Relaxed structures from a DFT study of N on Si's site at the 90° Shockley partial in Si (Fd-3m)

They can include metastable forms and reference structures, such as a clean host or a free molecule. Learned potentials proposed many of the starting structures, and made any amorphous part.

The defect in the dipole's cell (NSi575, net moment 1 μB), relaxed in r2SCAN:
576
Lattice="18.8602 -18.9094 0.0129 21.0645 18.9094 -0.0214 0 0 15.3992" pbc="T T T"
Si 19.639 -16.156 0.023
Si 21.827 -15.351 0.022
Si 15.062 -13.023 0.021
Si 21.74 -12.995 0.017
Si 17.285 -12.218 0.021
Si 23.925 -12.163 0.014
Si 10.55 -9.876 0.021
Si 17.26 -9.85 0.016
Si 23.904 -9.824 0.011
Si 19.487 -9.06 0.014
Si 19.522 -6.697 0.014
Si 26.125 -6.709 0.001
Si 28.336 -5.959 0.018
Si 8.259 -5.888 0.013
Si 15.071 -5.902 0.008
Si 21.752 -5.906 0.011
Si 8.182 -3.514 0.001
Si 15.169 -3.534 0.006
Si 21.863 -3.547 0.014
Si 3.67 -2.76 0.023
Si 17.445 -2.759 0.008
Si 24.101 -2.756 0.012
Si 17.736 -0.409 0.015
Si 1.075 0.39 0.035
Si 19.975 0.394 0
Si 34.007 2.64 0.044
Si 20.258 2.743 0.009
Si 7.34 2.792 0.003
Si 13.742 2.894 0.016
Si 22.508 3.539 0.013
Si 36.211 3.516 0.014
Si 15.951 3.607 0.007
Si 29.362 5.814 0.033
Si 16.013 5.944 0.006
Si 22.617 5.898 0.007
Si 31.608 6.629 0.008
Si 18.227 6.704 0.001
Si 24.861 6.674 0.013
Si 18.251 9.048 -0.003
Si 24.893 9.041 0.006
Si 13.859 9.809 0.002
Si 20.457 9.843 -0.004
Si 27.129 9.822 0.019
Si 13.853 12.134 0.004
Si 20.423 12.198 -0.01
Si 27.103 12.199 0.004
Si 22.63 12.991 -0.006
Si 22.525 15.349 -0.005
Si 18.084 16.116 -0.003
Si 28.52 -3.639 0.116
Si 3.343 -0.399 0.086
Si 7.628 0.427 0.073
Si 29.329 3.414 0.069
Si 13.347 0.612 0.264
Si 30.835 -3.095 0.363
Si 31.122 -0.758 0.766
Si 11.133 0.616 1.256
N 31.856 -3.955 1.576
Si 33.3 -0.759 1.717
Si 31.686 -5.723 1.848
Si 11.719 -3.429 1.808
Si 33.455 -3.136 1.837
Si 10.577 2.869 1.76
Si 16.322 -16.161 1.949
Si 18.522 -15.353 1.948
Si 18.421 -12.996 1.942
Si 25.044 -12.937 1.923
Si 13.894 -12.268 1.943
Si 20.629 -12.202 1.939
Si 13.893 -9.873 1.934
Si 20.6 -9.846 1.935
Si 27.235 -9.767 1.904
Si 16.133 -9.07 1.942
Si 9.432 -9.05 1.947
Si 22.809 -9.044 1.935
Si 29.464 -9.007 1.919
Si 16.169 -6.693 1.943
Si 22.84 -6.694 1.935
Si 29.5 -6.654 1.914
Si 9.436 -6.643 1.933
Si 18.416 -5.912 1.94
Si 25.056 -5.91 1.926
Si 11.688 -5.829 1.872
Si 25.157 -3.56 1.933
Si 18.524 -3.548 1.944
Si 20.778 -2.757 1.936
Si 14.058 -2.704 1.911
Si 21.043 -0.404 1.918
Si 27.612 -0.436 1.91
Si 23.312 0.386 1.872
Si 37.698 0.388 1.923
Si 23.618 2.735 1.927
Si 4.083 2.768 1.936
Si 16.964 2.756 1.937
Si 32.723 3.365 1.939
Si 19.192 3.541 1.936
Si 25.911 3.487 1.929
Si 6.236 3.623 1.906
Si 12.711 3.731 1.921
Si 32.719 5.784 1.929
Si 19.297 5.896 1.928
Si 25.987 5.863 1.929
Si 12.735 6.039 1.927
Si 14.947 6.746 1.932
Si 21.521 6.692 1.93
Si 8.366 6.806 1.861
Si 28.268 9.02 1.943
Si 14.951 9.076 1.933
Si 21.556 9.052 1.925
Si 17.155 9.841 1.92
Si 23.781 9.841 1.928
Si 17.116 12.181 1.911
Si 23.755 12.207 1.923
Si 19.306 12.978 1.915
Si 25.978 13.004 1.928
Si 19.193 15.326 1.912
Si 21.38 16.137 1.919
Si 21.072 18.496 1.932
Si 4.828 -3.538 1.951
Si 27.378 -2.792 1.96
Si 7.053 -2.709 1.959
Si 14.528 -0.375 2.011
Si 4.479 0.417 2.003
Si 16.745 0.4 1.963
Si 30.383 2.613 2.046
Si 28.251 6.619 1.969
Si 6.791 -0.341 2.109
Si 29.808 0.306 2.38
Si 11.232 -0.343 3.464
Si 34.231 0.286 3.69
Si 9.469 3.691 3.694
Si 26.108 -9.052 3.834
Si 26.125 -6.723 3.843
Si 12.794 -6.638 3.827
Si 28.345 -6.003 3.839
Si 34.672 -3.663 3.811
Si 10.659 -2.652 3.756
Si 24.283 -0.41 3.833
Si 36.545 -0.432 3.788
Si 1.098 0.4 3.849
Si 26.495 0.368 3.792
Si 33.973 2.666 3.827
Si 13.684 2.782 3.827
Si 36.197 3.51 3.839
Si 9.455 6.018 3.761
Si 18.208 6.683 3.85
Si 11.646 6.788 3.844
Si 18.238 9.033 3.842
Si 11.643 9.112 3.846
Si 24.911 9.055 3.848
Si 20.446 9.832 3.848
Si 13.828 9.911 3.817
Si 20.411 12.188 3.841
Si 27.146 12.247 3.848
Si 13.804 12.269 3.805
Si 22.618 12.981 3.844
Si 22.508 15.337 3.839
Si 17.99 16.121 3.78
Si 19.648 -16.149 3.872
Si 21.834 -15.341 3.872
Si 15.059 -13.028 3.863
Si 21.74 -12.99 3.863
Si 17.283 -12.225 3.864
Si 23.933 -12.187 3.857
Si 10.548 -9.88 3.868
Si 17.262 -9.858 3.862
Si 23.906 -9.842 3.853
Si 19.488 -9.067 3.86
Si 12.777 -9.039 3.85
Si 19.524 -6.706 3.859
Si 15.056 -5.875 3.866
Si 21.749 -5.909 3.858
Si 8.323 -5.809 3.866
Si 28.362 -3.697 3.865
Si 21.859 -3.555 3.857
Si 15.13 -3.497 3.872
Si 8.308 -3.393 3.856
Si 3.646 -2.769 3.865
Si 24.089 -2.765 3.856
Si 17.425 -2.746 3.87
Si 3.332 -0.406 3.871
Si 17.722 -0.396 3.924
Si 13.429 0.424 3.902
Si 19.994 0.391 3.877
Si 20.271 2.743 3.858
Si 26.983 2.692 3.889
Si 7.296 2.897 3.857
Si 22.522 3.535 3.852
Si 15.899 3.556 3.857
Si 29.357 5.806 3.923
Si 15.99 5.91 3.853
Si 22.629 5.899 3.85
Si 31.608 6.623 3.861
Si 24.875 6.679 3.85
Si 27.151 9.853 3.859
Si 16.025 12.929 3.859
Si 29.326 3.403 3.995
Si 7.702 0.605 4.124
Si 30.419 -2.721 4.171
Si 29.838 -0.528 4.648
Si 9.906 0.61 5.125
Si 27.637 -0.576 5.581
Si 10.445 2.856 5.626
Si 11.711 -3.439 5.741
Si 33.401 -0.444 5.738
Si 37.685 0.383 5.705
Si 8.359 6.754 5.712
Si 14.915 9.09 5.749
Si 19.147 15.338 5.721
Si 21.353 16.137 5.742
Si 21.091 18.504 5.741
Si 16.294 -16.167 5.788
Si 18.503 -15.364 5.793
Si 18.413 -13.004 5.792
Si 25.026 -12.942 5.796
Si 13.943 -12.211 5.788
Si 20.623 -12.211 5.789
Si 20.594 -9.854 5.786
Si 13.918 -9.836 5.774
Si 27.2 -9.821 5.756
Si 9.431 -9.056 5.794
Si 16.153 -9.052 5.784
Si 22.804 -9.059 5.778
Si 29.404 -9.053 5.785
Si 9.435 -6.653 5.788
Si 16.184 -6.685 5.781
Si 22.831 -6.713 5.78
Si 29.404 -6.729 5.792
Si 31.6 -5.971 5.803
Si 18.429 -5.909 5.784
Si 25.044 -5.939 5.771
Si 11.682 -5.837 5.766
Si 4.813 -3.555 5.779
Si 18.538 -3.55 5.783
Si 25.107 -3.605 5.789
Si 27.317 -2.875 5.785
Si 20.79 -2.756 5.785
Si 33.696 -2.805 5.779
Si 7.023 -2.712 5.772
Si 14.021 -2.699 5.821
Si 21.062 -0.406 5.797
Si 4.315 0.406 5.824
Si 16.588 0.405 5.847
Si 23.299 0.398 5.784
Si 16.953 2.748 5.783
Si 23.598 2.748 5.788
Si 4.079 2.772 5.784
Si 19.189 3.533 5.779
Si 25.872 3.523 5.793
Si 32.865 3.502 5.793
Si 6.236 3.631 5.801
Si 12.658 3.591 5.75
Si 12.702 5.94 5.753
Si 19.296 5.892 5.774
Si 25.972 5.888 5.786
Si 32.79 5.874 5.78
Si 14.904 6.735 5.758
Si 21.524 6.682 5.775
Si 28.23 6.655 5.817
Si 21.556 9.043 5.771
Si 28.26 9.041 5.791
Si 17.142 9.809 5.766
Si 23.782 9.829 5.774
Si 17.124 12.143 5.768
Si 23.75 12.194 5.766
Si 19.299 12.984 5.759
Si 25.971 12.988 5.771
Si 31.57 -3.656 5.934
Si 6.524 -0.375 5.883
Si 14.265 -0.337 5.947
Si 30.639 2.698 5.921
Si 31.236 0.404 6.238
Si 9.812 -0.374 7.31
Si 10.406 -2.684 7.597
Si 26.74 0.347 7.586
Si 34.513 0.362 7.618
Si 9.463 3.677 7.586
Si 9.442 6.001 7.638
Si 19.636 -16.156 7.719
Si 21.825 -15.352 7.72
Si 15.072 -13.004 7.719
Si 21.738 -12.994 7.715
Si 17.294 -12.208 7.719
Si 23.923 -12.162 7.712
Si 10.552 -9.874 7.722
Si 17.266 -9.841 7.715
Si 23.903 -9.82 7.708
Si 12.787 -9.059 7.702
Si 19.492 -9.055 7.712
Si 26.11 -9.037 7.683
Si 12.816 -6.672 7.678
Si 19.527 -6.694 7.713
Si 26.134 -6.697 7.7
Si 8.26 -5.89 7.712
Si 15.073 -5.9 7.708
Si 21.757 -5.905 7.709
Si 28.345 -5.926 7.718
Si 28.389 -3.58 7.748
Si 34.807 -3.643 7.674
Si 8.182 -3.515 7.7
Si 15.174 -3.533 7.708
Si 21.862 -3.546 7.716
Si 3.659 -2.763 7.71
Si 17.451 -2.76 7.711
Si 24.097 -2.755 7.713
Si 17.738 -0.409 7.716
Si 24.433 -0.41 7.665
Si 36.721 -0.419 7.668
Si 1.072 0.39 7.73
Si 19.977 0.392 7.702
Si 20.26 2.741 7.708
Si 27.016 2.701 7.689
Si 34.015 2.697 7.724
Si 7.339 2.79 7.701
Si 13.741 2.896 7.712
Si 22.51 3.537 7.714
Si 36.224 3.54 7.71
Si 15.947 3.617 7.696
Si 29.36 5.828 7.735
Si 22.619 5.896 7.706
Si 16.006 5.959 7.685
Si 31.611 6.633 7.707
Si 11.646 6.745 7.676
Si 18.225 6.704 7.697
Si 24.863 6.671 7.714
Si 18.247 9.047 7.694
Si 24.894 9.039 7.705
Si 11.644 9.068 7.68
Si 13.847 9.838 7.701
Si 20.453 9.846 7.69
Si 27.131 9.819 7.719
Si 13.824 12.171 7.719
Si 20.42 12.202 7.684
Si 27.104 12.197 7.702
Si 16.023 12.934 7.677
Si 22.627 12.991 7.689
Si 22.508 15.349 7.673
Si 18.098 16.126 7.68
Si 3.34 -0.402 7.78
Si 7.627 0.426 7.772
Si 29.327 3.435 7.772
Si 30.595 -2.843 7.899
Si 13.348 0.613 7.962
Si 31.142 -0.605 8.401
Si 11.134 0.616 8.954
Si 33.346 -0.614 9.386
Si 11.719 -3.428 9.507
Si 10.577 2.867 9.458
Si 16.321 -16.154 9.648
Si 18.522 -15.352 9.648
Si 18.423 -12.995 9.642
Si 25.024 -12.961 9.623
Si 13.898 -12.264 9.644
Si 20.63 -12.202 9.639
Si 13.896 -9.87 9.634
Si 20.601 -9.845 9.635
Si 27.189 -9.82 9.604
Si 9.433 -9.052 9.65
Si 16.136 -9.068 9.642
Si 29.407 -9.095 9.618
Si 22.809 -9.044 9.635
Si 29.404 -6.775 9.625
Si 16.171 -6.69 9.644
Si 22.841 -6.694 9.635
Si 9.436 -6.645 9.634
Si 18.42 -5.911 9.64
Si 25.057 -5.911 9.628
Si 11.688 -5.829 9.572
Si 25.148 -3.559 9.643
Si 4.818 -3.539 9.643
Si 18.532 -3.547 9.649
Si 33.752 -2.906 9.62
Si 20.79 -2.758 9.646
Si 14.058 -2.703 9.61
Si 21.041 -0.404 9.625
Si 27.612 -0.43 9.61
Si 23.307 0.386 9.586
Si 37.701 0.394 9.623
Si 23.618 2.735 9.63
Si 4.072 2.757 9.635
Si 16.962 2.761 9.628
Si 32.732 3.375 9.644
Si 19.192 3.54 9.633
Si 25.911 3.489 9.637
Si 6.224 3.605 9.605
Si 12.711 3.73 9.618
Si 32.722 5.79 9.63
Si 19.297 5.893 9.624
Si 25.987 5.864 9.634
Si 12.734 6.037 9.623
Si 14.949 6.739 9.62
Si 21.521 6.693 9.627
Si 8.342 6.766 9.56
Si 28.268 9.02 9.647
Si 14.955 9.065 9.62
Si 21.555 9.053 9.619
Si 17.156 9.838 9.617
Si 23.78 9.842 9.625
Si 17.123 12.179 9.611
Si 23.755 12.208 9.618
Si 19.312 12.982 9.612
Si 25.978 13.004 9.625
Si 19.212 15.332 9.603
Si 21.394 16.137 9.61
Si 21.074 18.495 9.63
Si 31.596 -6.011 9.691
Si 27.362 -2.787 9.68
Si 7.046 -2.71 9.654
Si 14.528 -0.373 9.71
Si 4.471 0.409 9.702
Si 16.744 0.404 9.66
Si 28.252 6.619 9.678
Si 31.581 -3.689 9.818
Si 6.786 -0.343 9.807
Si 30.382 2.644 9.754
Si 29.809 0.341 10.051
Si 11.231 -0.343 11.163
Si 34.243 0.319 11.41
Si 9.466 3.681 11.393
Si 26.092 -9.072 11.538
Si 12.794 -6.64 11.528
Si 10.655 -2.651 11.454
Si 24.296 -0.412 11.54
Si 36.558 -0.43 11.494
Si 26.513 0.357 11.503
Si 33.981 2.685 11.545
Si 13.683 2.784 11.526
Si 36.205 3.519 11.545
Si 15.993 5.903 11.547
Si 22.627 5.901 11.55
Si 9.45 6.005 11.461
Si 18.21 6.678 11.546
Si 11.642 6.77 11.546
Si 18.243 9.026 11.536
Si 11.641 9.089 11.548
Si 24.909 9.058 11.548
Si 20.448 9.832 11.545
Si 20.42 12.188 11.536
Si 27.145 12.248 11.548
Si 16.029 12.939 11.543
Si 22.624 12.98 11.541
Si 22.51 15.337 11.54
Si 18.112 16.135 11.529
Si 19.644 -16.153 11.573
Si 21.83 -15.347 11.572
Si 15.063 -13.024 11.565
Si 21.734 -12.996 11.564
Si 17.287 -12.222 11.566
Si 23.926 -12.197 11.558
Si 10.549 -9.886 11.571
Si 17.265 -9.856 11.563
Si 23.893 -9.854 11.556
Si 19.491 -9.065 11.561
Si 12.777 -9.042 11.552
Si 19.526 -6.704 11.56
Si 26.099 -6.745 11.551
Si 28.315 -6.046 11.552
Si 15.056 -5.876 11.566
Si 21.752 -5.908 11.56
Si 8.321 -5.809 11.566
Si 28.34 -3.74 11.584
Si 21.877 -3.554 11.572
Si 34.829 -3.631 11.558
Si 15.129 -3.497 11.571
Si 8.303 -3.393 11.554
Si 3.647 -2.771 11.566
Si 24.116 -2.767 11.584
Si 17.424 -2.744 11.569
Si 3.328 -0.41 11.574
Si 17.718 -0.392 11.624
Si 1.094 0.397 11.552
Si 13.428 0.425 11.601
Si 19.991 0.392 11.581
Si 20.269 2.743 11.558
Si 26.986 2.686 11.596
Si 7.292 2.89 11.556
Si 22.52 3.537 11.553
Si 15.9 3.552 11.553
Si 29.358 5.799 11.635
Si 31.609 6.614 11.568
Si 24.874 6.682 11.552
Si 13.86 9.805 11.555
Si 27.15 9.855 11.56
Si 13.85 12.124 11.567
Si 29.327 3.393 11.715
Si 30.468 -2.879 11.755
Si 7.699 0.599 11.824
Si 29.907 -0.629 12.253
Si 9.904 0.607 12.825
Si 27.701 -0.621 13.251
Si 10.443 2.852 13.328
Si 11.708 -3.438 13.44
Si 33.405 -0.479 13.439
Si 37.682 0.38 13.418
Si 8.358 6.746 13.412
Si 17.142 12.136 13.444
Si 16.295 -16.169 13.495
Si 18.503 -15.365 13.497
Si 18.412 -13.006 13.494
Si 25.024 -12.947 13.496
Si 13.933 -12.229 13.491
Si 20.622 -12.212 13.492
Si 20.593 -9.855 13.489
Si 13.912 -9.848 13.476
Si 27.199 -9.831 13.457
Si 9.43 -9.056 13.494
Si 16.148 -9.059 13.485
Si 22.803 -9.06 13.482
Si 29.405 -9.069 13.485
Si 9.434 -6.653 13.488
Si 16.181 -6.689 13.481
Si 22.826 -6.712 13.485
Si 29.41 -6.75 13.494
Si 31.621 -6.022 13.499
Si 18.427 -5.91 13.483
Si 25.039 -5.94 13.478
Si 11.681 -5.837 13.465
Si 4.812 -3.555 13.482
Si 18.536 -3.55 13.482
Si 25.16 -3.606 13.52
Si 27.399 -2.912 13.541
Si 20.789 -2.756 13.486
Si 33.719 -2.836 13.463
Si 7.022 -2.712 13.473
Si 14.017 -2.698 13.519
Si 21.064 -0.406 13.498
Si 4.313 0.404 13.524
Si 16.584 0.407 13.548
Si 23.304 0.399 13.485
Si 23.598 2.748 13.488
Si 4.078 2.769 13.485
Si 16.951 2.75 13.484
Si 19.187 3.534 13.479
Si 25.872 3.522 13.494
Si 32.851 3.457 13.514
Si 6.235 3.627 13.501
Si 12.656 3.586 13.454
Si 32.778 5.843 13.49
Si 12.703 5.932 13.459
Si 19.295 5.893 13.474
Si 25.971 5.888 13.487
Si 14.918 6.691 13.473
Si 21.522 6.684 13.475
Si 28.229 6.655 13.521
Si 14.945 9.028 13.476
Si 21.556 9.044 13.47
Si 28.258 9.042 13.492
Si 17.154 9.799 13.461
Si 23.78 9.831 13.474
Si 23.75 12.196 13.467
Si 19.316 12.978 13.458
Si 25.971 12.99 13.472
Si 19.2 15.333 13.465
Si 21.389 16.139 13.469
Si 21.091 18.502 13.45
Si 31.592 -3.703 13.614
Si 6.523 -0.376 13.586
Si 14.262 -0.336 13.647
Si 30.63 2.609 13.635
Si 31.215 0.271 13.953
Si 9.812 -0.375 15.011
Si 10.406 -2.684 15.298
Si 26.78 0.329 15.262
Si 9.464 3.679 15.288
Si 9.444 6.003 15.341
Si 16.043 12.913 15.349
Si 12.785 -9.062 15.401
Si 26.112 -9.043 15.385
Si 12.815 -6.674 15.377
Si 34.791 -3.667 15.381
Si 24.456 -0.413 15.353
Si 36.71 -0.434 15.376
Si 34.479 0.279 15.359
Si 27.02 2.689 15.383
Si 11.646 6.746 15.381
Si 11.651 9.07 15.384
